Relaxed crystal structures

LaAuSn (P63mc), no spin, relaxed in r2SCAN:
{"group": "P6_3mc", "cell": {"a": 4.759, "c": 8.074}, "sites": [["La", "2a", 0, 0, 0], ["Au", "2b", "1/3", "2/3", 0.2035], ["Sn", "2b", "1/3", "2/3", 0.7753]]}

LaAuSn (P-6m2), relaxed in r2SCAN:
{"group": "P-6m2", "cell": {"a": 4.715, "c": 4.162}, "sites": [["La", "1a", 0, 0, 0], ["Au", "1d", "1/3", "2/3", 0.5], ["Sn", "1f", "2/3", "1/3", 0.5]]}

LaAuSn (P-6m2), no spin, relaxed in r2SCAN:
{"group": "P-6m2", "cell": {"a": 4.743, "c": 8.124}, "sites": [["La", "1a", 0, 0, 0], ["La", "1b", 0, 0, 0.5], ["Au", "2h", "1/3", "2/3", 0.2087], ["Sn", "2i", "2/3", "1/3", 0.2689]]}
